Relaxed structures from a DFT study of Mg on C's site in SiC (P63mc)

They can include metastable forms and reference structures, such as a clean host or a free molecule. Learned potentials proposed many of the starting structures, and made any amorphous part.

A periodic cell (C47MgSi48, charge -2), relaxed in r2SCAN:
96
Lattice="0 0 10.0772 9.2335 5.3309 0 0 10.6619 0" pbc="T T T"
Si 4.629 2.672 0.003
Si 6.111 5.336 0.024
Si 3.082 5.366 0.015
Si 1.515 8.009 0.011
Si 4.612 7.996 0.005
Si 7.695 7.968 0.012
Si 6.189 10.647 0.014
Si 9.232 10.657 0.005
Si 7.677 13.285 0.024
Si 8.757 15.714 0.239
Mg 1.27 11.394 1.208
C 1.548 2.678 1.887
C 4.63 2.673 1.89
C 3.073 5.303 1.897
C 6.105 5.35 1.903
C 1.552 7.873 1.893
C 4.579 7.997 1.891
C 7.596 8.067 1.894
C 9.215 10.629 1.891
C 3.094 10.667 1.884
C 6.13 10.669 1.896
C 7.686 13.271 1.902
Si 7.866 15.197 2.368
Si 1.528 4.426 2.515
Si 4.62 4.446 2.523
Si 3.077 7.066 2.524
Si 6.11 7.105 2.516
Si 4.594 9.772 2.515
Si 7.657 9.792 2.524
Si 6.161 12.438 2.523
Si 9.208 12.399 2.515
Si 3.123 1.804 2.561
Si 9.002 7.092 2.626
Si 1.39 9.575 2.625
C 3.072 1.774 4.435
C 1.539 4.449 4.409
C 4.612 4.434 4.416
C 7.711 4.452 4.383
C -0.001 7.101 4.416
C 3.08 7.099 4.421
C 6.149 7.111 4.416
C 4.621 9.77 4.408
C 7.688 9.78 4.421
C 6.147 12.439 4.416
C 9.211 7.145 4.497
C 1.557 9.736 4.494
Si 1.523 2.683 5.048
Si 4.619 2.666 5.049
Si 3.082 5.328 5.04
Si 6.172 5.316 5.014
Si 4.616 7.994 5.041
Si 3.084 10.639 5.046
Si 6.154 10.666 5.039
Si 9.231 10.662 5.04
Si 7.69 13.349 5.013
Si 9.228 5.329 5.053
Si 1.543 7.974 5.072
Si 7.677 8.011 5.072
C 1.539 2.686 6.919
C 4.615 2.664 6.932
C 0 5.329 6.928
C 3.077 5.334 6.923
C 6.15 5.325 6.908
C 1.533 7.977 6.944
C 4.615 7.997 6.928
C 7.676 8.001 6.944
C 3.096 10.651 6.918
C 6.158 10.659 6.923
C 7.687 13.325 6.907
C 0.005 0.003 6.95
Si 1.571 0.907 7.574
Si 3.084 3.56 7.558
Si 6.161 3.556 7.556
Si 1.537 6.213 7.575
Si 4.619 6.22 7.558
Si 7.684 6.213 7.564
Si 3.071 8.881 7.552
Si 6.15 8.885 7.575
Si 9.227 8.88 7.552
Si 4.626 11.552 7.558
Si 7.697 11.551 7.557
Si 9.223 14.208 7.563
C 1.823 1.052 9.34
C 0.002 3.553 9.446
C 3.132 3.63 9.446
C 4.593 6.24 9.449
C 7.59 6.229 9.414
C 3.079 8.886 9.446
C 7.701 11.519 9.448
C 4.711 11.559 9.445
C 9.19 14.117 9.413
C 6.155 3.553 9.455
C 1.537 6.216 9.464
C 6.153 8.883 9.464
Si 1.603 2.757 9.99
Si 3.19 10.672 9.991

A periodic cell (C47MgSi48), relaxed in r2SCAN:
96
Lattice="0 0 10.0772 9.2335 5.3309 0 0 10.6619 0" pbc="T T T"
Si 4.614 2.663 0.006
Si 3.067 5.318 0.012
Si 1.524 7.963 0
Si 4.598 7.978 0.007
Si 7.659 7.999 0.001
Si 6.141 10.659 0.013
Si 9.21 10.654 0.006
Mg 1.11 0.64 1.45
C 1.509 2.654 1.915
C 4.633 2.674 1.887
C 3.113 5.288 1.894
C 6.225 5.364 1.861
C 1.585 7.854 1.886
C 4.596 8 1.892
C 7.592 8.107 1.887
C 3.054 10.64 1.914
C 9.227 10.642 1.892
C 6.138 10.714 1.894
C 7.758 13.37 1.862
Si 8.074 15.322 2.315
Si 1.544 4.435 2.53
Si 4.689 4.446 2.508
Si 3.106 7.045 2.521
Si 0.002 7.082 2.508
Si 6.133 7.121 2.507
Si 4.614 9.781 2.53
Si 7.655 9.83 2.521
Si 6.196 12.5 2.508
Si 3.12 1.802 2.578
Si 8.981 7.238 2.722
Si 1.526 9.491 2.72
C 7.764 4.483 4.339
C 1.552 4.448 4.423
C 4.642 4.44 4.4
C 0.018 7.104 4.407
C 3.095 7.091 4.415
C 6.161 7.125 4.407
C 4.628 9.782 4.423
C 7.688 9.797 4.416
C 6.168 12.461 4.4
C 3.08 1.778 4.45
C 9.219 7.171 4.549
C 1.587 9.73 4.548
Si 0.003 5.335 5.038
Si 3.103 5.321 5.038
Si 6.2 5.331 4.982
Si 4.622 7.996 5.039
Si 6.16 10.688 5.039
Si 4.637 13.338 5.044
Si 7.718 13.365 4.982
Si 0.014 0.008 5.055
Si 1.544 2.69 5.08
Si 1.564 7.951 5.084
Si 7.667 8.04 5.084
Si 3.102 10.653 5.08
C 4.618 2.665 6.932
C 3.077 5.312 6.926
C 6.149 5.324 6.88
C 9.22 5.323 6.942
C 1.548 7.954 6.94
C 4.609 7.993 6.927
C 7.662 8.024 6.941
C 6.141 10.669 6.928
C 9.228 10.656 6.926
C 7.686 13.324 6.881
C 1.536 2.662 6.965
C 3.075 10.661 6.964
Si 4.613 6.209 7.543
Si 7.655 6.235 7.507
Si 7.685 11.551 7.544
Si 6.162 14.218 7.54
Si 9.229 14.174 7.506
Si 3.081 3.545 7.568
Si 1.537 6.191 7.572
Si 3.07 8.869 7.559
Si 6.131 8.896 7.572
Si 9.215 8.885 7.56
Si 1.518 11.537 7.573
Si 4.612 11.556 7.568
C 4.583 6.209 9.44
C 7.584 6.253 9.358
C 7.67 11.525 9.44
C 9.209 14.102 9.358
C 6.15 14.211 9.444
C 1.477 0.852 9.483
C 3.071 3.541 9.462
C 1.526 6.187 9.461
C 3.061 8.858 9.453
C 6.121 8.889 9.462
C 9.203 8.882 9.453
C 4.604 11.55 9.462
Si 8.935 5.158 9.934
Si 1.51 2.704 10.052
Si 6.114 5.337 10.072
Si 3.097 10.616 10.052
Si 7.68 13.288 10.072

A periodic cell (C47MgSi48, charge +2), relaxed in r2SCAN:
96
Lattice="0 0 10.0772 9.2335 5.3309 0 0 10.6619 0" pbc="T T T"
Si 0.002 5.34 0.006
Si 3.087 5.325 0.022
Si 6.149 5.298 0.014
Si 1.551 7.976 0.004
Si 4.618 7.98 0.02
Si 3.082 10.633 0.018
Si 6.148 10.65 0.025
Si 4.617 13.31 0.023
Si 7.678 13.299 0.007
Mg 9.151 6.076 1.33
C 7.67 7.946 1.85
C 1.59 2.656 1.855
C 0.006 5.348 1.87
C 3.087 5.333 1.9
C 6.17 5.316 1.898
C 1.526 7.981 1.891
C 4.616 7.984 1.902
C 3.058 10.648 1.906
C 6.145 10.63 1.905
C 4.621 13.311 1.904
C 7.684 13.274 1.893
Si 1.524 4.446 2.535
Si 4.61 4.422 2.533
Si 3.088 7.091 2.528
Si 6.15 7.089 2.536
Si 4.621 9.752 2.535
Si 7.726 9.766 2.541
Si 3.087 12.428 2.535
Si 6.141 12.404 2.531
Si 9.228 12.416 2.521
Si 1.571 9.705 2.584
Si 7.662 15 2.578
Si 0.016 2.553 2.879
C 1.56 4.446 4.434
C 4.62 4.432 4.422
C 3.084 7.101 4.415
C 6.161 7.101 4.43
C 4.612 9.763 4.423
C 7.679 9.775 4.439
C 3.076 12.431 4.43
C 6.148 12.427 4.417
C 9.232 12.426 4.415
C 0.004 1.792 4.548
C 1.533 9.761 4.458
C 7.691 15.082 4.462
Si 0.004 5.319 5.046
Si 6.143 5.322 5.042
Si 1.545 7.96 5.035
Si 4.613 7.99 5.048
Si 3.092 10.656 5.042
Si 4.622 13.32 5.046
Si 7.685 13.287 5.039
Si 9.229 15.979 5.04
Si 1.578 2.686 5.096
Si 3.093 5.331 5.052
Si 7.662 8.016 5.097
Si 6.141 10.659 5.054
C 0.002 5.319 6.936
C 3.09 5.321 6.939
C 6.138 5.316 6.93
C 1.561 7.958 6.912
C 4.614 7.988 6.937
C 3.094 10.648 6.93
C 6.144 10.653 6.941
C 4.62 13.316 6.937
C 7.67 13.284 6.914
C 1.562 2.683 6.961
C 7.676 8.015 6.963
C 9.232 15.971 7.059
Si 7.6 6.263 7.519
Si 1.635 11.597 7.521
Si 9.232 14.049 7.491
Si 0.005 3.559 7.571
Si 3.109 3.564 7.581
Si 1.553 6.186 7.568
Si 4.607 6.218 7.576
Si 3.082 8.868 7.565
Si 6.128 8.895 7.579
Si 4.628 11.546 7.578
Si 7.685 11.514 7.57
Si 6.153 14.197 7.565
Si 0.006 10.578 9.103
C -0.001 8.798 9.395
C 0.005 3.554 9.457
C 3.099 3.55 9.465
C 1.553 6.208 9.459
C 4.63 6.208 9.467
C 7.701 6.206 9.453
C 3.076 8.87 9.46
C 6.142 8.879 9.463
C 1.538 11.54 9.455
C 4.608 11.537 9.472
C 7.684 11.531 9.459
C 6.161 14.199 9.458
Si 1.556 2.696 10.062
Si 7.685 8.03 10.053

A periodic cell (C47MgSi48, charge +2, atomic moments summing to 0.9 μB), relaxed in r2SCAN:
96
Lattice="0 0 10.0772 9.2335 5.3309 0 0 10.6619 0" pbc="T T T"
Si 0.002 5.339 0.009
Si 3.08 5.324 0.019
Si 6.139 5.299 0.024
Si 1.554 7.979 0.012
Si 4.616 7.98 0.021
Si 3.096 10.633 0.025
Si 6.155 10.655 0.02
Si 4.618 13.311 0.022
Si 7.682 13.309 0.013
Mg 9.187 5.949 1.32
C 1.567 2.646 1.874
C 0 5.338 1.885
C 3.068 5.327 1.897
C 6.115 5.317 1.906
C 1.542 7.976 1.894
C 4.62 7.984 1.902
C 7.668 7.971 1.873
C 3.118 10.648 1.905
C 6.16 10.649 1.898
C 4.615 13.317 1.903
C 7.687 13.298 1.896
Si 4.591 4.425 2.534
Si 1.538 4.466 2.53
Si 3.083 7.094 2.527
Si 6.137 7.084 2.541
Si 4.638 9.756 2.532
Si 7.695 9.794 2.532
Si 3.093 12.416 2.539
Si 6.146 12.42 2.528
Si 9.232 12.435 2.525
Si 1.588 9.74 2.551
Si 7.627 15.052 2.566
Si 0.004 2.463 2.863
C 1.549 4.441 4.429
C 4.613 4.43 4.424
C -0.001 7.098 4.418
C 3.085 7.096 4.416
C 6.158 7.098 4.434
C 4.619 9.76 4.423
C 7.685 9.77 4.43
C 3.076 12.43 4.433
C 6.148 12.426 4.417
C 1.545 9.76 4.456
C 7.684 15.087 4.462
C 0 1.794 4.553
Si 0.001 5.325 5.046
Si 6.139 5.319 5.045
Si 1.55 7.968 5.03
Si 4.612 7.989 5.049
Si 0.001 10.64 5.027
Si 3.095 10.651 5.041
Si 4.622 13.319 5.049
Si 7.683 13.295 5.035
Si 1.581 2.685 5.096
Si 3.09 5.328 5.051
Si 7.654 8.015 5.097
Si 6.144 10.658 5.052
C 0.001 5.32 6.935
C 3.085 5.32 6.939
C 6.135 5.316 6.933
C 1.563 7.958 6.91
C 4.615 7.987 6.939
C 3.102 10.648 6.929
C 6.151 10.65 6.939
C 4.621 13.318 6.939
C 7.671 13.287 6.913
C 1.559 2.685 6.959
C 7.677 8.013 6.961
C 0.001 10.642 7.056
Si 7.597 6.263 7.521
Si 0.001 8.719 7.489
Si 1.645 11.597 7.518
Si 0.003 3.56 7.572
Si 3.107 3.562 7.582
Si 1.55 6.19 7.569
Si 4.603 6.217 7.577
Si 3.084 8.869 7.567
Si 6.13 8.892 7.582
Si 4.634 11.547 7.576
Si 7.687 11.519 7.57
Si 6.153 14.198 7.569
Si 0.009 10.582 9.085
C 0.002 8.803 9.395
C 3.09 3.546 9.47
C 0.003 3.554 9.46
C 1.548 6.209 9.46
C 4.624 6.209 9.466
C 7.7 6.204 9.459
C 3.079 8.873 9.46
C 6.148 8.876 9.469
C 1.545 11.54 9.451
C 4.616 11.539 9.466
C 7.691 11.538 9.461
C 6.159 14.202 9.462
Si 1.545 2.688 10.065
Si 7.691 8.022 10.062

A periodic cell (C47MgSi48, charge +4), relaxed in r2SCAN:
96
Lattice="0 0 10.0772 9.2335 5.3309 0 0 10.6619 0" pbc="T T T"
Si 4.609 2.661 0.013
Si 3.076 5.329 0.008
Si 6.146 5.313 0.003
Si 4.62 7.98 0.01
Si 6.152 10.661 0.008
Si 9.22 10.672 0.01
Si 7.674 13.328 0.005
Mg 0.663 11.03 1.194
C 1.493 2.607 1.894
C 4.598 2.655 1.898
C 3.071 5.305 1.891
C 6.172 5.338 1.894
C 1.528 7.952 1.898
C 4.6 7.985 1.898
C 7.65 8.01 1.897
C 3.004 10.65 1.895
C 6.127 10.669 1.891
C 9.215 10.653 1.898
C 7.708 13.339 1.896
Si 4.615 4.422 2.538
Si 1.524 4.465 2.539
Si 3.098 7.056 2.541
Si 6.127 7.105 2.546
Si 4.631 9.75 2.539
Si 7.661 9.814 2.541
Si 6.136 12.447 2.538
Si 9.217 12.416 2.547
Si 3.077 1.777 2.567
Si 7.652 4.419 2.586
Si 9.145 7.41 2.741
Si 1.768 9.54 2.748
C 3.068 1.771 4.443
C 1.53 4.437 4.421
C 4.611 4.435 4.419
C 3.073 7.095 4.423
C 6.143 7.107 4.429
C 4.607 9.769 4.421
C 7.681 9.776 4.423
C 6.146 12.438 4.42
C 9.226 12.429 4.431
C 7.694 4.442 4.455
C 9.216 7.125 4.525
C 1.546 9.75 4.528
Si 6.126 5.334 5.044
Si 7.682 13.301 5.045
Si 1.562 2.69 5.076
Si 4.62 2.668 5.057
Si 3.077 5.319 5.052
Si 9.216 5.321 5.076
Si 1.537 7.93 5.083
Si 4.604 7.991 5.056
Si 7.637 8.027 5.081
Si 3.112 10.671 5.078
Si 6.146 10.667 5.052
Si 9.223 10.653 5.056
C 1.542 2.69 6.942
C 4.611 2.662 6.941
C 3.071 5.322 6.937
C 6.118 5.32 6.92
C 1.555 7.956 6.94
C 4.608 7.992 6.939
C 7.668 8.031 6.938
C 3.101 10.652 6.943
C 6.144 10.66 6.937
C 9.225 10.656 6.939
C 7.667 13.301 6.921
C 9.22 5.324 7.052
Si 1.641 0.947 7.498
Si 7.552 6.295 7.501
Si 9.228 14.056 7.503
Si 6.142 3.546 7.567
Si 3.093 3.565 7.574
Si 1.538 6.183 7.58
Si 4.59 6.219 7.571
Si 3.082 8.868 7.566
Si 6.124 8.902 7.579
Si 9.221 8.897 7.566
Si 7.681 11.527 7.572
Si 4.635 11.558 7.574
Si 9.176 5.3 9.032
C 1.546 0.893 9.411
C 7.665 6.236 9.42
C 0 8.853 9.423
C 3.075 3.552 9.468
C 6.149 3.55 9.461
C 1.534 6.213 9.472
C 4.616 6.21 9.466
C 3.079 8.869 9.457
C 6.148 8.884 9.471
C 9.22 8.893 9.457
C 4.613 11.55 9.468
C 7.686 11.555 9.467
Si 1.523 2.712 10.044
Si 3.112 10.624 10.043
Si 1.552 7.984 10.071
Si 7.69 8.014 10.071

A periodic cell (C47MgSi48, charge -1, atomic moments summing to 0.4 μB), relaxed in r2SCAN:
96
Lattice="0 0 10.0772 9.2335 5.3309 0 0 10.6619 0" pbc="T T T"
Si 4.615 2.664 0.009
Si 3.068 5.324 0.016
Si 6.122 5.338 0.006
Si 1.521 7.976 0.006
Si 4.603 7.983 0.009
Si 7.668 7.99 0.006
Si 6.145 10.656 0.015
Si 9.215 10.656 0.009
Si 7.684 13.294 0.006
Mg 1.147 0.662 1.433
C 1.526 2.675 1.911
C 4.637 2.677 1.888
C 3.104 5.292 1.894
C 6.186 5.364 1.873
C 1.578 7.852 1.886
C 4.592 8 1.893
C 7.589 8.101 1.887
C 3.08 10.646 1.911
C 9.225 10.639 1.892
C 6.136 10.703 1.894
C 7.738 13.336 1.873
Si 8.022 15.291 2.332
Si 1.542 4.435 2.526
Si 4.669 4.451 2.514
Si 3.103 7.049 2.521
Si 6.127 7.115 2.508
Si 4.612 9.779 2.526
Si 7.657 9.824 2.521
Si 9.225 12.41 2.507
Si 6.189 12.48 2.513
Si 3.128 1.807 2.57
Si 8.999 7.224 2.687
Si 1.518 9.51 2.686
C 3.078 1.777 4.445
C 4.632 4.44 4.405
C 1.549 4.45 4.42
C 7.737 4.467 4.365
C 0.011 7.105 4.408
C 3.092 7.095 4.417
C 6.159 7.119 4.409
C 4.628 9.778 4.42
C 7.691 9.791 4.417
C 6.161 12.453 4.405
C 9.218 7.163 4.529
C 1.579 9.731 4.529
Si 0.003 0.001 5.041
Si 4.634 2.675 5.044
Si 0.002 5.336 5.038
Si 3.097 5.325 5.037
Si 6.19 5.321 4.995
Si 4.623 7.994 5.038
Si 6.161 10.681 5.037
Si 7.703 13.361 4.994
Si 1.536 2.689 5.069
Si 1.558 7.959 5.078
Si 7.672 8.031 5.078
Si 3.096 10.647 5.069
C 4.615 2.663 6.931
C 3.076 5.319 6.926
C 6.145 5.324 6.892
C 9.223 5.324 6.933
C 1.544 7.961 6.939
C 4.609 7.994 6.928
C 7.667 8.017 6.939
C 6.144 10.665 6.926
C 9.228 10.656 6.928
C 7.683 13.321 6.891
C 1.537 2.668 6.951
C 3.079 10.658 6.951
Si 6.16 3.556 7.546
Si 7.661 6.229 7.517
Si 9.225 14.181 7.517
Si 1.526 0.88 7.567
Si 3.08 3.549 7.566
Si 1.536 6.198 7.572
Si 4.614 6.212 7.55
Si 3.069 8.872 7.558
Si 6.137 8.892 7.572
Si 9.219 8.883 7.558
Si 4.614 11.554 7.566
Si 7.687 11.55 7.55
C 1.515 0.874 9.446
C 4.586 6.213 9.444
C 7.595 6.249 9.369
C 7.674 11.526 9.444
C 9.21 14.113 9.368
C 3.08 3.552 9.458
C 6.152 3.551 9.45
C 1.53 6.196 9.461
C 3.066 8.865 9.453
C 6.131 8.888 9.461
C 9.21 8.884 9.453
C 4.617 11.552 9.458
Si 1.526 2.706 10.046
Si 3.107 10.63 10.047
Si 8.957 15.832 9.989

A periodic cell (C47MgSi48, charge +1, atomic moments summing to 0.5 μB), relaxed in r2SCAN:
96
Lattice="0 0 10.0772 9.2335 5.3309 0 0 10.6619 0" pbc="T T T"
Si 4.613 2.663 0.003
Si 3.066 5.324 0.004
Si 4.605 7.982 0.002
Si 6.143 10.655 0.004
Si 9.216 10.659 0.002
Mg 1.089 0.63 1.452
C 1.533 2.676 1.913
C 4.637 2.677 1.886
C 0.003 5.32 1.89
C 3.112 5.309 1.886
C 6.194 5.366 1.855
C 1.572 7.902 1.885
C 4.609 8.004 1.89
C 7.629 8.072 1.884
C 3.082 10.651 1.914
C 6.152 10.701 1.886
C 7.743 13.339 1.854
Si 7.884 15.208 2.316
Si 4.667 4.447 2.514
Si 1.557 4.46 2.533
Si 0.009 7.089 2.515
Si 3.112 7.062 2.523
Si 6.144 7.124 2.515
Si 4.638 9.78 2.533
Si 7.671 9.825 2.523
Si 6.184 12.478 2.514
Si 3.133 1.809 2.582
Si 9.097 7.363 2.739
Si 1.678 9.529 2.741
C 7.755 4.477 4.317
C 1.555 4.448 4.423
C 4.639 4.443 4.4
C 0.02 7.107 4.407
C 3.097 7.098 4.415
C 6.165 7.125 4.407
C 4.63 9.784 4.423
C 7.696 9.794 4.414
C 6.167 12.457 4.4
C 3.084 1.78 4.452
C 9.229 7.172 4.545
C 1.593 9.736 4.549
Si 4.64 2.678 5.048
Si 0.008 5.337 5.041
Si 3.102 5.326 5.04
Si 6.19 5.334 4.984
Si 4.626 8 5.041
Si 0.015 10.669 5.033
Si 6.164 10.684 5.04
Si 7.715 13.354 4.984
Si 1.558 2.693 5.094
Si 1.565 7.949 5.087
Si 7.666 8.041 5.086
Si 3.112 10.663 5.094
C 4.619 2.666 6.932
C 3.077 5.318 6.926
C 6.15 5.323 6.877
C 9.218 5.322 6.925
C 1.549 7.962 6.941
C 4.612 7.996 6.926
C 7.67 8.022 6.94
C 6.144 10.667 6.926
C 9.231 10.658 6.926
C 7.686 13.326 6.878
C 1.54 2.662 6.971
C 3.076 10.664 6.972
Si 6.162 3.557 7.535
Si 4.613 6.213 7.538
Si 7.656 6.234 7.498
Si 7.688 11.549 7.538
Si 9.227 14.175 7.499
Si 1.514 0.874 7.57
Si 3.085 3.551 7.567
Si 1.538 6.197 7.569
Si 3.075 8.87 7.56
Si 6.136 8.895 7.569
Si 9.219 8.889 7.56
Si 4.618 11.557 7.567
C 6.149 3.549 9.44
C 4.58 6.214 9.435
C 7.579 6.254 9.356
C 7.672 11.521 9.436
C 9.206 14.101 9.358
C 1.471 0.849 9.492
C 3.074 3.544 9.461
C 1.528 6.196 9.461
C 3.066 8.863 9.454
C 6.13 8.886 9.46
C 9.208 8.886 9.454
C 4.606 11.55 9.461
Si 8.918 5.151 9.913
Si 1.515 2.708 10.047
Si 3.102 10.619 10.048
Si 6.103 5.338 10.054
Si 1.528 7.973 10.069
Si 7.668 7.998 10.068
Si 7.674 13.278 10.054

A periodic cell (C47MgSi48, charge +3, atomic moments summing to 0.5 μB), relaxed in r2SCAN:
96
Lattice="0 0 10.0772 9.2335 5.3309 0 0 10.6619 0" pbc="T T T"
Si 4.609 2.661 0.017
Si 3.079 5.326 0.015
Si 6.15 5.316 0.011
Si 1.554 7.974 0.009
Si 4.617 7.982 0.015
Si 7.684 8.021 0.009
Si 6.15 10.664 0.015
Si 9.221 10.669 0.015
Si 7.678 13.328 0.012
Mg 0.65 0.377 1.208
C 1.494 2.625 1.899
C 4.598 2.655 1.899
C 3.087 5.298 1.895
C 6.188 5.339 1.899
C 1.555 7.898 1.902
C 4.596 7.986 1.899
C 7.619 8.062 1.901
C 3.006 10.642 1.9
C 9.215 10.648 1.899
C 6.125 10.684 1.895
C 7.713 13.341 1.899
Si 4.625 4.42 2.535
Si 1.53 4.45 2.532
Si 3.098 7.046 2.536
Si 6.128 7.117 2.539
Si 4.615 9.76 2.533
Si 7.65 9.821 2.535
Si 9.226 12.407 2.539
Si 6.137 12.453 2.534
Si 3.065 1.772 2.56
Si 7.709 15.103 2.577
Si 9.1 7.35 2.708
Si 1.669 9.533 2.712
C 3.066 1.77 4.441
C 1.533 4.441 4.42
C 4.614 4.434 4.42
C 3.078 7.093 4.423
C 6.146 7.109 4.428
C 4.611 9.769 4.42
C 7.68 9.781 4.423
C 6.146 12.44 4.42
C 9.229 12.43 4.429
C 9.214 7.132 4.529
C 1.548 9.744 4.53
C 7.702 15.108 4.455
Si 3.079 5.321 5.049
Si 6.133 5.335 5.038
Si 6.147 10.668 5.05
Si 7.686 13.304 5.039
Si 1.552 2.691 5.066
Si 4.618 2.666 5.053
Si 9.226 5.328 5.071
Si 1.544 7.937 5.078
Si 4.606 7.991 5.052
Si 7.647 8.03 5.077
Si 3.106 10.661 5.066
Si 9.224 10.655 5.052
C 1.542 2.69 6.94
C 4.612 2.663 6.941
C 3.073 5.321 6.937
C 6.123 5.322 6.919
C 1.556 7.953 6.94
C 4.608 7.993 6.939
C 7.667 8.033 6.94
C 3.1 10.652 6.94
C 6.144 10.662 6.937
C 9.226 10.656 6.939
C 7.67 13.302 6.919
C 9.224 5.325 7.059
Si 1.643 0.949 7.503
Si 7.558 6.296 7.505
Si 9.232 14.058 7.506
Si 6.145 3.547 7.567
Si 3.092 3.564 7.575
Si 1.54 6.182 7.581
Si 4.592 6.219 7.572
Si 3.081 8.869 7.569
Si 6.124 8.904 7.581
Si 9.222 8.895 7.569
Si 7.681 11.528 7.572
Si 4.632 11.557 7.575
Si 9.178 5.299 9.04
C 1.544 0.892 9.416
C 7.665 6.24 9.423
C 0.003 8.849 9.424
C 3.076 3.55 9.468
C 6.152 3.551 9.462
C 1.536 6.207 9.47
C 4.619 6.21 9.467
C 3.075 8.868 9.459
C 6.144 8.887 9.47
C 9.218 8.891 9.459
C 4.611 11.55 9.469
C 7.687 11.555 9.467
Si 1.523 2.713 10.059
Si 3.108 10.624 10.058

A periodic cell (C47MgSi48, charge -2), relaxed in r2SCAN:
96
Lattice="0 0 10.0772 9.2335 5.3309 0 0 10.6619 0" pbc="T T T"
Si 0.007 0.066 -0.001
Si 4.624 2.683 0.006
Si 3.083 5.338 0.009
Si 1.537 8.01 0.004
Si 4.619 8.015 0.006
Si 3.093 10.677 -0.001
Si 6.16 10.668 0.009
Si 7.711 13.341 0.004
Si 0.004 1.853 1.742
C 1.638 2.728 1.869
C 4.646 2.682 1.891
C 0.005 5.325 1.884
C 6.158 5.349 1.89
C 3.089 5.353 1.897
C 1.541 8.001 1.891
C 4.6 8.014 1.891
C 7.607 8.058 1.86
C 0.007 10.626 1.914
C 3.088 10.682 1.89
C 6.157 10.685 1.897
C 7.706 13.332 1.89
Si 3.115 1.801 2.542
Si 7.684 4.44 2.515
Si 1.555 4.456 2.539
Si 4.621 4.455 2.53
Si 0.006 7.099 2.52
Si 3.072 7.12 2.54
Si 6.127 7.132 2.539
Si 1.562 9.77 2.514
Si 4.623 9.787 2.53
Si 7.687 9.785 2.538
Si 6.174 12.452 2.541
Mg 0.012 1.127 4.074
C 1.562 4.46 4.421
C 4.624 4.45 4.42
C 7.661 4.478 4.393
C 0.008 7.057 4.39
C 3.036 7.118 4.429
C 6.029 7.128 4.416
C 1.592 9.806 4.392
C 4.62 9.786 4.419
C 7.68 9.779 4.42
C 3.215 12.454 4.419
C 6.217 12.454 4.428
Si 1.637 2.656 5.045
Si 0.005 5.301 5.029
Si 3.08 5.342 5.042
Si 6.141 5.37 5.037
Si 4.561 8.015 5.045
Si 7.616 7.967 5.042
Si 3.109 10.699 5.038
Si 6.168 10.674 5.04
Si 4.689 13.343 5.047
Si 1.49 7.987 5.079
Si 7.763 13.322 5.083
Si 0.009 9.841 5.407
C 4.634 2.677 6.934
C 0.006 5.339 6.919
C 3.092 5.335 6.928
C 6.157 5.338 6.922
C 4.612 8.01 6.931
C 3.087 10.669 6.923
C 6.152 10.667 6.927
C 0.005 0.029 7.034
C 1.574 2.692 6.96
C 1.581 7.97 6.975
C 7.67 8.022 6.956
C 7.666 13.301 6.98
Si 0.004 3.559 7.536
Si 1.56 0.915 7.555
Si 3.1 3.57 7.563
Si 6.163 3.557 7.574
Si 1.557 6.208 7.574
Si 4.619 6.235 7.558
Si 7.688 6.244 7.552
Si 0.007 8.845 7.572
Si 3.087 8.889 7.575
Si 6.147 8.9 7.563
Si 7.691 11.539 7.572
Si 4.627 11.565 7.56
C 0.007 3.592 9.418
C 3.104 3.575 9.448
C 7.663 6.218 9.43
C 6.141 8.907 9.446
C 1.585 11.552 9.435
C 6.167 3.568 9.467
C 1.546 6.224 9.469
C 4.615 6.239 9.457
C 0.009 8.892 9.467
C 3.082 8.9 9.467
C 4.632 11.569 9.458
C 7.701 11.555 9.467
Si 1.535 2.67 10.056
Si 0.006 5.332 10.076
Si 6.153 5.346 10.076
Si 7.71 7.999 10.05

A periodic cell (C47MgSi48), relaxed in r2SCAN:
96
Lattice="0 0 10.0772 9.2335 5.3309 0 0 10.6619 0" pbc="T T T"
Si 0.007 5.335 0.004
Si 6.163 5.335 -0.001
Si 1.55 7.986 0.014
Si 4.61 8.007 0.003
Si 7.699 8.011 -0.001
Si 0.015 10.659 0
Si 3.084 10.666 0.004
Si 6.152 10.676 0.014
Si 7.7 13.316 0.003
C 1.714 2.767 1.738
C 0.033 0.024 1.897
C 0.011 5.338 1.885
C 6.175 5.342 1.903
C 3.106 5.352 1.876
C 1.557 7.997 1.897
C 4.612 8.022 1.892
C 7.731 8.013 1.897
C 3.089 10.669 1.885
C 6.165 10.677 1.897
C 4.649 13.341 1.877
C 7.715 13.31 1.892
Si 0.25 1.922 2.295
Si 4.623 4.446 2.522
Si 1.567 4.471 2.511
Si 0.025 7.104 2.53
Si 3.089 7.109 2.531
Si 6.125 7.147 2.482
Si 1.567 9.769 2.544
Si 4.626 9.797 2.53
Si 7.704 9.8 2.543
Si 3.116 12.449 2.511
Si 6.162 12.448 2.531
Si 7.713 15.058 2.483
Mg 8.144 6.479 3.865
C 3 1.757 4.382
C 1.484 4.386 4.381
C 4.606 4.437 4.411
C 7.734 4.47 4.434
C 0.009 7.123 4.42
C 3.102 7.061 4.42
C 6.201 7.128 4.434
C 1.634 9.666 4.427
C 4.634 9.774 4.421
C 7.649 9.91 4.426
C 6.127 12.484 4.42
Si 1.121 2.427 4.881
Si 4.547 2.66 5.024
Si 0.011 5.345 5.03
Si 3.038 5.274 5.024
Si 3.095 10.665 5.03
Si 6.123 5.312 5.083
Si 1.575 7.942 5.051
Si 4.629 7.996 5.051
Si 6.125 10.72 5.051
Si 7.7 13.337 5.051
Si 7.731 8.265 5.244
Si 0.247 10.558 5.243
C 1.464 2.622 6.88
C 4.597 2.658 6.907
C 3.062 5.317 6.907
C 6.151 5.328 6.947
C 1.537 7.976 6.94
C 4.607 7.992 6.937
C 3.07 10.658 6.926
C 6.137 10.67 6.94
C 9.227 10.657 6.926
C 7.686 13.321 6.937
C 7.641 8.033 7.064
C 0.006 10.597 7.063
Si 3.039 3.532 7.484
Si 1.536 6.203 7.56
Si 4.6 6.211 7.558
Si 7.694 6.219 7.584
Si 3.067 8.881 7.56
Si 6.114 8.906 7.611
Si 9.232 8.885 7.58
Si 1.539 11.549 7.58
Si 7.686 11.542 7.559
Si 4.601 11.555 7.56
Si 6.14 14.204 7.558
Si 9.231 14.168 7.611
C 3.111 3.573 9.374
C 0.015 3.565 9.465
C 1.548 6.216 9.454
C 4.625 6.229 9.456
C 7.703 6.224 9.476
C 0.009 8.859 9.49
C 3.076 8.889 9.455
C 6.138 8.905 9.49
C 7.697 11.547 9.455
C 1.556 11.557 9.465
C 4.618 11.56 9.455
C 6.168 14.217 9.456
Si 1.596 2.699 9.993
Si 4.62 2.675 10.061
Si 3.088 5.329 10.06
